Relaxed structures from a DFT study of SiF3CH3 adsorbed on Si-terminated tetragonal WSi2(112)

They can include metastable forms and reference structures, such as a clean host or a free molecule. Learned potentials proposed many of the starting structures, and made any amorphous part.

A slab (CF3H3Si61W24), relaxed in rev-vdW-DF2 with the first 48 atoms held:
92
Lattice="12.8777 0 0 -3.2607 9.6582 0 0 0 27.5" pbc="T T F"
Si 3.079 3.092 6
Si 9.518 3.092 6
Si -0.154 6.311 6
Si 6.285 6.311 6
Si 3.051 9.531 6
Si 9.49 9.531 6
Si 5.51 2.3 6.67
Si 11.949 2.3 6.67
Si 2.276 5.519 6.67
Si 8.715 5.519 6.67
Si -0.957 8.739 6.67
Si 5.482 8.739 6.67
W 1.479 1.485 7.322
W 7.918 1.485 7.322
W 4.685 4.705 7.322
W 11.124 4.705 7.322
W 1.451 7.924 7.322
W 7.89 7.924 7.322
Si 3.887 0.671 7.973
Si 10.326 0.671 7.973
Si 0.654 3.89 7.973
Si 7.093 3.89 7.973
Si 3.86 7.109 7.973
Si 10.299 7.109 7.973
Si 3.085 3.098 8.643
Si 9.524 3.098 8.643
Si -0.148 6.317 8.643
Si 6.29 6.317 8.643
Si 3.057 9.537 8.643
Si 9.496 9.537 8.643
W 5.493 2.283 9.294
W 11.932 2.283 9.294
W 2.26 5.503 9.294
W 8.699 5.503 9.294
W -0.973 8.722 9.294
W 5.465 8.722 9.294
Si 1.462 1.468 9.946
Si 7.901 1.468 9.946
Si 4.668 4.688 9.946
Si 11.107 4.688 9.946
Si 1.435 7.907 9.946
Si 7.874 7.907 9.946
Si 3.893 0.676 10.616
Si 10.332 0.676 10.616
Si 0.66 3.896 10.616
Si 7.099 3.896 10.616
Si 3.866 7.115 10.616
Si 10.304 7.115 10.616
W 3.077 3.09 11.271
W 9.515 3.089 11.271
W -0.156 6.308 11.272
W 6.283 6.309 11.271
W 3.05 9.527 11.273
W 9.488 9.528 11.272
Si 5.504 2.301 11.876
Si 11.945 2.298 11.882
Si 2.272 5.517 11.883
Si 8.71 5.519 11.88
Si -0.965 8.74 11.874
Si 5.477 8.737 11.881
Si 1.464 1.456 12.766
Si 7.906 1.454 12.758
Si 4.672 4.677 12.762
Si 11.109 4.674 12.76
Si 1.44 7.892 12.755
Si 7.877 7.895 12.764
W 3.918 0.704 13.173
W 10.355 0.704 13.178
W 0.685 3.923 13.178
W 7.124 3.924 13.178
W 3.889 7.143 13.179
W 10.329 7.142 13.176
Si 3.091 3.052 13.884
Si 9.525 3.052 13.887
Si -0.146 6.262 13.889
Si 6.294 6.271 13.888
Si 3.057 9.485 13.892
Si 9.499 9.492 13.89
Si -0.746 2.226 14.389
Si 5.724 2.204 14.371
Si 2.479 5.432 14.392
Si 8.917 5.436 14.385
Si -0.735 8.634 14.361
Si 5.68 8.656 14.387
H 1.864 1.579 16.345
F 4.769 0.948 17.327
C 2.019 1.693 17.429
H 2.261 2.745 17.636
F -0.188 8.717 17.67
H 1.077 1.448 17.941
Si 3.369 0.591 18.002
F 3.584 0.685 19.575

A slab (CF3H3Si61W24), relaxed in rev-vdW-DF2 with the first 48 atoms held:
92
Lattice="12.8777 0 0 -3.2607 9.6582 0 0 0 27.5" pbc="T T F"
Si 3.079 3.092 6
Si 9.518 3.092 6
Si -0.154 6.311 6
Si 6.285 6.311 6
Si 3.051 9.531 6
Si 9.49 9.531 6
Si 5.51 2.3 6.67
Si 11.949 2.3 6.67
Si 2.276 5.519 6.67
Si 8.715 5.519 6.67
Si -0.957 8.739 6.67
Si 5.482 8.739 6.67
W 1.479 1.485 7.322
W 7.918 1.485 7.322
W 4.685 4.705 7.322
W 11.124 4.705 7.322
W 1.451 7.924 7.322
W 7.89 7.924 7.322
Si 3.887 0.671 7.973
Si 10.326 0.671 7.973
Si 0.654 3.89 7.973
Si 7.093 3.89 7.973
Si 3.86 7.109 7.973
Si 10.299 7.109 7.973
Si 3.085 3.098 8.643
Si 9.524 3.098 8.643
Si -0.148 6.317 8.643
Si 6.29 6.317 8.643
Si 3.057 9.537 8.643
Si 9.496 9.537 8.643
W 5.493 2.283 9.294
W 11.932 2.283 9.294
W 2.26 5.503 9.294
W 8.699 5.503 9.294
W -0.973 8.722 9.294
W 5.465 8.722 9.294
Si 1.462 1.468 9.946
Si 7.901 1.468 9.946
Si 4.668 4.688 9.946
Si 11.107 4.688 9.946
Si 1.435 7.907 9.946
Si 7.874 7.907 9.946
Si 3.893 0.676 10.616
Si 10.332 0.676 10.616
Si 0.66 3.896 10.616
Si 7.099 3.896 10.616
Si 3.866 7.115 10.616
Si 10.304 7.115 10.616
W 3.076 3.09 11.272
W 9.516 3.089 11.273
W -0.157 6.309 11.271
W 6.282 6.309 11.271
W 3.05 9.528 11.272
W 9.488 9.528 11.271
Si 5.501 2.302 11.874
Si 11.944 2.298 11.881
Si 2.272 5.517 11.881
Si 8.709 5.52 11.875
Si -0.963 8.739 11.88
Si 5.478 8.737 11.883
Si 1.465 1.456 12.764
Si 7.906 1.454 12.755
Si 4.669 4.676 12.766
Si 11.112 4.673 12.758
Si 1.436 7.894 12.76
Si 7.877 7.896 12.762
W 3.917 0.703 13.177
W 10.356 0.704 13.179
W 0.683 3.924 13.178
W 7.123 3.923 13.174
W 3.89 7.143 13.177
W 10.329 7.143 13.178
Si 9.524 3.047 13.892
Si 3.088 3.054 13.89
Si -0.147 6.272 13.887
Si 6.296 6.272 13.884
Si 3.06 9.483 13.889
Si 9.499 9.491 13.887
Si -0.734 2.218 14.387
Si 5.728 2.197 14.362
Si 2.454 5.45 14.388
Si 8.927 5.425 14.371
Si -0.758 8.657 14.386
Si 5.681 8.653 14.393
H 4.998 4.803 16.335
F 7.909 4.259 17.334
C 5.137 4.916 17.421
H 5.339 5.975 17.635
F 6.272 2.317 17.673
H 4.198 4.636 17.92
Si 6.518 3.858 18.003
F 6.722 3.962 19.577

A slab (CF3H3Si61W24), relaxed in rev-vdW-DF2 with the first 48 atoms held:
92
Lattice="12.8777 0 0 -3.2607 9.6582 0 0 0 27.5" pbc="T T F"
Si 3.079 3.092 6
Si 9.518 3.092 6
Si -0.154 6.311 6
Si 6.285 6.311 6
Si 3.051 9.531 6
Si 9.49 9.531 6
Si 5.51 2.3 6.67
Si 11.949 2.3 6.67
Si 2.276 5.519 6.67
Si 8.715 5.519 6.67
Si -0.957 8.739 6.67
Si 5.482 8.739 6.67
W 1.479 1.485 7.322
W 7.918 1.485 7.322
W 4.685 4.705 7.322
W 11.124 4.705 7.322
W 1.451 7.924 7.322
W 7.89 7.924 7.322
Si 3.887 0.671 7.973
Si 10.326 0.671 7.973
Si 0.654 3.89 7.973
Si 7.093 3.89 7.973
Si 3.86 7.109 7.973
Si 10.299 7.109 7.973
Si 3.085 3.098 8.643
Si 9.524 3.098 8.643
Si -0.148 6.317 8.643
Si 6.29 6.317 8.643
Si 3.057 9.537 8.643
Si 9.496 9.537 8.643
W 5.493 2.283 9.294
W 11.932 2.283 9.294
W 2.26 5.503 9.294
W 8.699 5.503 9.294
W -0.973 8.722 9.294
W 5.465 8.722 9.294
Si 1.462 1.468 9.946
Si 7.901 1.468 9.946
Si 4.668 4.688 9.946
Si 11.107 4.688 9.946
Si 1.435 7.907 9.946
Si 7.874 7.907 9.946
Si 3.893 0.676 10.616
Si 10.332 0.676 10.616
Si 0.66 3.896 10.616
Si 7.099 3.896 10.616
Si 3.866 7.115 10.616
Si 10.304 7.115 10.616
W 3.077 3.09 11.271
W 9.515 3.089 11.271
W -0.156 6.308 11.272
W 6.283 6.309 11.271
W 3.05 9.528 11.273
W 9.488 9.528 11.272
Si 5.504 2.301 11.876
Si 11.944 2.298 11.882
Si 2.272 5.517 11.883
Si 8.71 5.519 11.88
Si -0.965 8.74 11.874
Si 5.477 8.737 11.881
Si 1.464 1.456 12.765
Si 7.906 1.454 12.758
Si 4.672 4.677 12.762
Si 11.109 4.674 12.76
Si 1.44 7.892 12.755
Si 7.877 7.894 12.764
W 3.918 0.704 13.173
W 10.356 0.704 13.178
W 0.685 3.923 13.178
W 7.124 3.924 13.178
W 3.89 7.143 13.179
W 10.329 7.142 13.176
Si 3.091 3.052 13.884
Si 9.526 3.052 13.887
Si -0.146 6.263 13.889
Si 6.294 6.271 13.887
Si 3.057 9.485 13.892
Si 9.499 9.491 13.89
Si -0.744 2.225 14.389
Si 5.723 2.204 14.371
Si 2.478 5.433 14.393
Si 8.917 5.435 14.385
Si -0.736 8.635 14.361
Si 5.68 8.656 14.387
H 1.882 1.562 16.356
F 4.795 0.936 17.325
C 2.041 1.669 17.439
H 2.28 2.721 17.653
F -0.153 8.696 17.663
Si 3.398 0.569 18.001
H 1.103 1.416 17.953
F 3.617 0.657 19.575

A slab (CF3H3Si61W24), relaxed in rev-vdW-DF2 with the first 48 atoms held:
92
Lattice="12.8777 0 0 -3.2607 9.6582 0 0 0 27.5" pbc="T T F"
Si 3.079 3.092 6
Si 9.518 3.092 6
Si -0.154 6.311 6
Si 6.285 6.311 6
Si 3.051 9.531 6
Si 9.49 9.531 6
Si 5.51 2.3 6.67
Si 11.949 2.3 6.67
Si 2.276 5.519 6.67
Si 8.715 5.519 6.67
Si -0.957 8.739 6.67
Si 5.482 8.739 6.67
W 1.479 1.485 7.322
W 7.918 1.485 7.322
W 4.685 4.705 7.322
W 11.124 4.705 7.322
W 1.451 7.924 7.322
W 7.89 7.924 7.322
Si 3.887 0.671 7.973
Si 10.326 0.671 7.973
Si 0.654 3.89 7.973
Si 7.093 3.89 7.973
Si 3.86 7.109 7.973
Si 10.299 7.109 7.973
Si 3.085 3.098 8.643
Si 9.524 3.098 8.643
Si -0.148 6.317 8.643
Si 6.29 6.317 8.643
Si 3.057 9.537 8.643
Si 9.496 9.537 8.643
W 5.493 2.283 9.294
W 11.932 2.283 9.294
W 2.26 5.503 9.294
W 8.699 5.503 9.294
W -0.973 8.722 9.294
W 5.465 8.722 9.294
Si 1.462 1.468 9.946
Si 7.901 1.468 9.946
Si 4.668 4.688 9.946
Si 11.107 4.688 9.946
Si 1.435 7.907 9.946
Si 7.874 7.907 9.946
Si 3.893 0.676 10.616
Si 10.332 0.676 10.616
Si 0.66 3.896 10.616
Si 7.099 3.896 10.616
Si 3.866 7.115 10.616
Si 10.304 7.115 10.616
W 3.076 3.089 11.271
W 9.516 3.089 11.269
W -0.156 6.309 11.271
W 6.282 6.309 11.27
W 3.049 9.529 11.271
W 9.489 9.528 11.272
Si 5.506 2.298 11.881
Si 11.942 2.301 11.876
Si 2.272 5.519 11.881
Si 8.71 5.518 11.88
Si -0.962 8.737 11.881
Si 5.475 8.739 11.882
Si 1.467 1.454 12.757
Si 7.902 1.455 12.767
Si 4.669 4.675 12.761
Si 11.111 4.675 12.766
Si 1.438 7.895 12.764
Si 7.876 7.893 12.758
W 3.916 0.704 13.177
W 10.357 0.704 13.176
W 0.685 3.924 13.177
W 7.123 3.924 13.177
W 3.89 7.142 13.178
W 10.329 7.143 13.178
Si 3.086 3.055 13.886
Si 9.53 3.053 13.879
Si -0.145 6.272 13.888
Si 6.292 6.267 13.886
Si 3.061 9.495 13.888
Si 9.497 9.484 13.89
Si -0.71 2.201 14.371
Si 5.681 2.234 14.386
Si 2.469 5.442 14.388
Si 8.918 5.432 14.384
Si 5.697 8.641 14.385
Si -0.76 8.656 14.387
H 8.132 1.455 16.364
F 10.168 3.589 17.303
F 11.033 1.186 17.449
C 8.206 1.54 17.459
H 7.423 2.228 17.807
H 8.019 0.548 17.895
Si 9.865 2.156 17.937
F 10.017 2.307 19.513

A slab (CF3H3Si61W24), relaxed in rev-vdW-DF2 with the first 48 atoms held:
92
Lattice="12.8777 0 0 -3.2607 9.6582 0 0 0 27.5" pbc="T T F"
Si 3.079 3.092 6
Si 9.518 3.092 6
Si -0.154 6.311 6
Si 6.285 6.311 6
Si 3.051 9.531 6
Si 9.49 9.531 6
Si 5.51 2.3 6.67
Si 11.949 2.3 6.67
Si 2.276 5.519 6.67
Si 8.715 5.519 6.67
Si -0.957 8.739 6.67
Si 5.482 8.739 6.67
W 1.479 1.485 7.322
W 7.918 1.485 7.322
W 4.685 4.705 7.322
W 11.124 4.705 7.322
W 1.451 7.924 7.322
W 7.89 7.924 7.322
Si 3.887 0.671 7.973
Si 10.326 0.671 7.973
Si 0.654 3.89 7.973
Si 7.093 3.89 7.973
Si 3.86 7.109 7.973
Si 10.299 7.109 7.973
Si 3.085 3.098 8.643
Si 9.524 3.098 8.643
Si -0.148 6.317 8.643
Si 6.29 6.317 8.643
Si 3.057 9.537 8.643
Si 9.496 9.537 8.643
W 5.493 2.283 9.294
W 11.932 2.283 9.294
W 2.26 5.503 9.294
W 8.699 5.503 9.294
W -0.973 8.722 9.294
W 5.465 8.722 9.294
Si 1.462 1.468 9.946
Si 7.901 1.468 9.946
Si 4.668 4.688 9.946
Si 11.107 4.688 9.946
Si 1.435 7.907 9.946
Si 7.874 7.907 9.946
Si 3.893 0.676 10.616
Si 10.332 0.676 10.616
Si 0.66 3.896 10.616
Si 7.099 3.896 10.616
Si 3.866 7.115 10.616
Si 10.304 7.115 10.616
W 3.077 3.09 11.271
W 9.515 3.089 11.271
W -0.156 6.308 11.272
W 6.283 6.309 11.271
W 3.05 9.528 11.273
W 9.488 9.529 11.272
Si 5.504 2.301 11.875
Si 11.945 2.298 11.882
Si 2.272 5.517 11.883
Si 8.71 5.519 11.88
Si -0.965 8.74 11.874
Si 5.477 8.737 11.881
Si 1.464 1.456 12.766
Si 7.906 1.454 12.758
Si 4.672 4.677 12.762
Si 11.109 4.674 12.76
Si 1.44 7.892 12.755
Si 7.877 7.895 12.764
W 3.918 0.704 13.173
W 10.356 0.704 13.178
W 0.684 3.923 13.178
W 7.124 3.924 13.178
W 3.89 7.143 13.179
W 10.329 7.142 13.177
Si 3.091 3.053 13.884
Si 9.525 3.052 13.887
Si -0.145 6.263 13.889
Si 6.294 6.272 13.887
Si 3.057 9.485 13.892
Si 9.499 9.492 13.89
Si -0.747 2.227 14.389
Si 5.722 2.205 14.37
Si 2.476 5.434 14.393
Si 8.915 5.437 14.385
Si -0.738 8.636 14.362
Si 5.678 8.657 14.387
H 1.879 1.591 16.352
F 4.8 1.008 17.324
C 2.038 1.709 17.435
H 2.265 2.766 17.638
F -0.126 8.75 17.672
Si 3.407 0.628 18.003
H 1.103 1.451 17.951
F 3.626 0.727 19.576
